Relaxed point defects in MoSc2GaC2 (P63/mmc)

Each is one defect in a periodic cell, named by the atoms that it adds and removes. Nearby atoms may have rearranged, and its site needn't be the most stable one. Unless it was free, the lattice is the bulk crystal's, which may come from another functional.

One interstitial He atom (C28Ga14HeMo14Sc28), relaxed in r2SCAN with the lattice free:
85
Lattice="7.953 -2.755 0 1.5906 -8.265 0 0 0 -19.3271" pbc="T T T"
C 7.978 -10.101 -18.091
C 3.175 -7.346 -18.091
C 6.377 -7.348 -18.124
C 1.6 -4.618 -18.091
C 4.785 -4.609 -18.124
C 7.953 -4.599 -18.124
C 3.191 -1.845 -18.122
Sc 6.357 -9.181 -16.897
Sc 4.797 -6.453 -16.874
Sc 7.968 -6.415 -16.874
Sc 3.208 -3.675 -16.897
Sc 6.35 -3.688 -16.874
Sc 1.598 -0.945 -16.897
Sc 1.6 -6.437 -16.817
Ga 4.576 -8.298 -14.501
Ga 7.347 -7.952 -14.501
He 1.603 -6.438 -14.501
Ga 6.372 -5.519 -14.501
Ga 3.78 -5.143 -14.501
Ga 7.992 -3.462 -14.501
Ga 1.725 -2.932 -14.501
Ga 4.868 -2.574 -14.501
Sc 1.6 -6.437 -12.185
Sc 6.357 -9.181 -12.106
Sc 4.797 -6.453 -12.128
Sc 7.968 -6.415 -12.128
Sc 3.208 -3.675 -12.105
Sc 6.35 -3.688 -12.128
Sc 1.598 -0.945 -12.106
C 7.978 -10.101 -10.912
C 3.175 -7.346 -10.912
C 6.377 -7.348 -10.879
C 1.6 -4.618 -10.912
C 4.785 -4.609 -10.879
C 7.953 -4.599 -10.879
C 3.191 -1.845 -10.88
Mo 1.591 -8.26 -9.671
Mo 4.776 -8.275 -9.652
Mo 7.978 -8.273 -9.671
Mo 3.183 -5.533 -9.671
Mo 6.372 -5.519 -9.665
Mo 1.604 -2.768 -9.652
Mo 4.783 -2.758 -9.652
C 6.369 -9.192 -8.431
C 1.6 -6.437 -8.43
C 4.779 -6.44 -8.429
C 7.966 -6.438 -8.429
C 3.191 -3.679 -8.431
C 6.37 -3.678 -8.429
C 1.602 -0.929 -8.431
Sc 7.961 -10.107 -7.188
Sc 3.189 -7.358 -7.189
Sc 6.374 -7.355 -7.193
Sc 1.603 -4.6 -7.189
Sc 4.78 -4.602 -7.193
Sc 7.961 -4.598 -7.193
Sc 3.191 -1.845 -7.182
Ga 4.785 -8.267 -4.838
Ga 7.957 -8.269 -4.838
Ga 3.197 -5.516 -4.838
Ga 6.371 -5.519 -4.838
Ga 1.592 -2.764 -4.838
Ga 4.785 -2.771 -4.838
Ga 0.009 -0.015 -4.838
Sc 7.961 -10.107 -2.487
Sc 3.189 -7.358 -2.487
Sc 6.374 -7.355 -2.482
Sc 1.603 -4.6 -2.487
Sc 4.78 -4.602 -2.482
Sc 7.961 -4.598 -2.482
Sc 3.191 -1.845 -2.494
C 6.369 -9.192 -1.245
C 1.6 -6.437 -1.245
C 4.779 -6.44 -1.246
C 7.966 -6.438 -1.246
C 3.191 -3.679 -1.245
C 6.37 -3.678 -1.246
C 1.602 -0.929 -1.245
Mo 1.591 -8.26 -0.005
Mo 4.776 -8.275 -0.023
Mo 7.978 -8.273 -0.004
Mo 3.183 -5.533 -0.004
Mo 6.372 -5.519 -0.01
Mo 1.604 -2.768 -0.023
Mo 4.783 -2.758 -0.023
